Relaxed structures: P63/mmc InSe(0001) on Pbam Pb3O4(100)

5 cells of InSe(0001) on 2 of Pb3O4(100), with [1-100] along [001]; the film is strained by −1.4% and −1.8% in the plane and +1.1% along its normal. The learned potential PET-MAD placed the film on the substrate, for up to three pairs of terminations. DFT then relaxed up to 6 Å on each side of the interface, with the rest of the substrate held and the rest of the film rigid, and the same atoms of each slab alone.

The interface (30 In, 56 O, 42 Pb and 30 Se atoms), relaxed in r2SCAN+rVV10:
158
Lattice="-6.878 0 0 -3.439 -9.8833 0 0 0 61.44" pbc="T T F"
O -8.593 -8.877 6.927
O -5.154 -8.877 6.927
O -6.876 -1.878 6.958
O -3.437 -1.878 6.958
Pb -6.875 -9.829 7.844
Pb -3.436 -9.829 7.844
Pb -5.157 -2.941 7.939
Pb -1.718 -2.941 7.939
Pb -8.596 -6.782 7.977
Pb -5.157 -6.782 7.977
O -6.876 -7.903 8.978
O -3.437 -7.903 8.978
O -5.158 -0.896 9.021
O -1.719 -0.896 9.021
O -8.598 -5.835 10.22
O -5.159 -5.835 10.22
O -6.881 -3.036 10.308
O -3.442 -3.036 10.308
Pb -8.594 -8.05 11.304
Pb -5.155 -8.05 11.304
Pb -6.878 -4.934 11.335
Pb -3.439 -4.934 11.335
Pb -5.162 -1.83 11.338
Pb -1.722 -1.83 11.338
O -6.878 -6.854 12.337
O -3.439 -6.854 12.337
O -5.159 -4.051 12.434
O -1.72 -4.051 12.434
O -8.598 -8.992 13.623
O -5.159 -8.992 13.623
O -6.878 -1.912 13.72
O -3.439 -1.912 13.72
Pb -8.598 -6.789 14.678
Pb -5.159 -6.789 14.678
Pb -3.439 0 14.731
Pb 0 0 14.731
Pb -5.159 -3.094 14.784
Pb -1.72 -3.094 14.784
O -6.878 -7.971 15.741
O -3.439 -7.971 15.741
O -5.159 -0.891 15.838
O -1.72 -0.891 15.838
O -8.598 -5.833 17.027
O -5.159 -5.833 17.027
O -6.878 -3.029 17.124
O -3.439 -3.029 17.124
Pb -8.598 -8.036 18.082
Pb -5.159 -8.036 18.082
Pb -6.878 -4.942 18.135
Pb -3.439 -4.942 18.135
Pb -5.159 -1.848 18.188
Pb -1.72 -1.848 18.188
O -6.878 -6.854 19.145
O -3.439 -6.854 19.145
O -5.159 -4.051 19.242
O -1.72 -4.051 19.242
O -8.598 -8.992 20.431
O -5.159 -8.992 20.431
O -6.878 -1.912 20.528
O -3.439 -1.912 20.528
Pb -8.598 -6.789 21.486
Pb -5.159 -6.789 21.486
Pb -3.439 0 21.539
Pb 0 0 21.539
Pb -5.159 -3.094 21.591
Pb -1.72 -3.094 21.591
O -6.878 -7.971 22.549
O -3.439 -7.971 22.549
O -5.159 -0.891 22.646
O -1.72 -0.891 22.646
O -8.598 -5.833 23.835
O -5.159 -5.833 23.835
O -6.878 -3.029 23.932
O -3.439 -3.029 23.932
Pb -8.6 -8.048 24.862
Pb -5.157 -8.048 24.862
Pb -6.878 -4.947 24.944
Pb -3.439 -4.946 24.945
Pb -5.159 -1.859 24.986
Pb -1.718 -1.859 24.986
O -6.879 -6.864 25.933
O -3.439 -6.857 25.944
O -5.159 -4.058 26.056
O -1.72 -4.058 26.056
O -8.601 -8.994 27.176
O -5.161 -8.994 27.176
O -6.881 -2 27.301
O -3.442 -1.997 27.316
Pb -8.588 -6.92 28.231
Pb -5.175 -6.92 28.232
Pb -6.881 -0.031 28.342
Pb -5.169 -3.078 28.365
Pb -1.715 -3.078 28.365
Pb -3.442 -0.054 28.352
O -6.882 -8.031 29.234
O -3.442 -7.966 29.2
O -5.179 -0.959 29.324
O -1.705 -0.959 29.325
Se -3.438 -4.985 32.006
Se -6.868 -3.01 32.012
Se -3.429 -8.957 32.067
Se -6.866 -6.936 32.069
Se -3.438 -1.033 32.052
In -5.716 -8.945 33.342
In -9.169 -6.965 33.337
In -2.279 -3.006 33.328
In -5.716 -1.038 33.344
In -5.721 -4.968 33.352
In -5.725 -8.938 36.122
In -9.165 -6.96 36.122
In -5.719 -4.98 36.131
In -2.282 -3.011 36.12
In -5.724 -1.038 36.122
Se -3.434 -8.939 37.424
Se -6.873 -6.962 37.424
Se -3.434 -4.985 37.424
Se -6.873 -3.009 37.424
Se -3.434 -1.032 37.424
Se -5.712 -8.935 40.576
Se -9.151 -6.958 40.576
Se -5.712 -4.981 40.576
Se -2.273 -3.005 40.576
Se -5.712 -1.028 40.576
In -3.423 -8.936 41.877
In -6.862 -6.959 41.877
In -3.423 -4.982 41.877
In -6.862 -3.006 41.877
In -3.423 -1.029 41.877
In -3.429 -8.938 44.67
In -6.868 -6.961 44.67
In -3.429 -4.984 44.67
In -6.868 -3.008 44.67
In -3.429 -1.031 44.67
Se -5.717 -8.938 45.974
Se -9.156 -6.962 45.974
Se -5.717 -4.985 45.974
Se -2.278 -3.008 45.974
Se -5.717 -1.032 45.974
Se -3.425 -8.93 49.126
Se -6.865 -6.953 49.126
Se -3.426 -4.977 49.126
Se -6.864 -3 49.126
Se -3.425 -1.023 49.126
In -5.715 -8.93 50.427
In -9.154 -6.953 50.427
In -5.715 -4.977 50.427
In -2.276 -3 50.427
In -5.715 -1.023 50.427
In -5.714 -8.932 53.216
In -9.153 -6.955 53.216
In -5.714 -4.978 53.216
In -2.275 -3.002 53.216
In -5.714 -1.025 53.216
Se -3.425 -8.933 54.519
Se -6.864 -6.956 54.519
Se -3.425 -4.979 54.519
Se -6.864 -3.003 54.519
Se -3.425 -1.026 54.519

The strained slab of P63/mmc InSe(0001) alone (30 In and 30 Se atoms), relaxed in r2SCAN+rVV10:
60
Lattice="-6.878 0 0 -3.439 -9.8833 0 0 0 35.84" pbc="T T F"
Se -3.437 -8.942 6.678
Se -6.877 -6.964 6.676
Se -3.437 -4.988 6.677
Se -6.878 -3.012 6.677
Se -3.438 -1.034 6.678
In -5.726 -8.941 7.98
In -9.166 -6.964 7.98
In -5.726 -4.988 7.98
In -2.287 -3.012 7.98
In -5.726 -1.036 7.98
In -5.725 -8.939 10.768
In -9.164 -6.962 10.768
In -5.725 -4.985 10.768
In -2.286 -3.009 10.768
In -5.725 -1.032 10.768
Se -3.436 -8.938 12.069
Se -6.875 -6.962 12.069
Se -3.436 -4.985 12.069
Se -6.875 -3.009 12.069
Se -3.436 -1.032 12.069
Se -5.714 -8.935 15.222
Se -9.153 -6.958 15.222
Se -5.714 -4.981 15.222
Se -2.275 -3.005 15.222
Se -5.714 -1.028 15.222
In -3.425 -8.936 16.523
In -6.864 -6.959 16.523
In -3.425 -4.982 16.523
In -6.864 -3.006 16.523
In -3.425 -1.029 16.523
In -3.431 -8.937 19.315
In -6.87 -6.961 19.315
In -3.431 -4.984 19.315
In -6.87 -3.007 19.315
In -3.431 -1.031 19.315
Se -5.719 -8.938 20.619
Se -9.158 -6.961 20.619
Se -5.719 -4.985 20.619
Se -2.28 -3.008 20.619
Se -5.719 -1.031 20.619
Se -3.428 -8.93 23.771
Se -6.867 -6.953 23.771
Se -3.428 -4.976 23.771
Se -6.867 -3 23.771
Se -3.428 -1.023 23.771
In -5.717 -8.93 25.073
In -9.156 -6.953 25.073
In -5.717 -4.976 25.073
In -2.278 -3 25.073
In -5.717 -1.023 25.073
In -5.717 -8.932 27.861
In -9.156 -6.955 27.861
In -5.717 -4.978 27.861
In -2.278 -3.002 27.861
In -5.717 -1.025 27.861
Se -3.428 -8.933 29.164
Se -6.867 -6.956 29.164
Se -3.428 -4.979 29.164
Se -6.867 -3.003 29.164
Se -3.428 -1.026 29.164
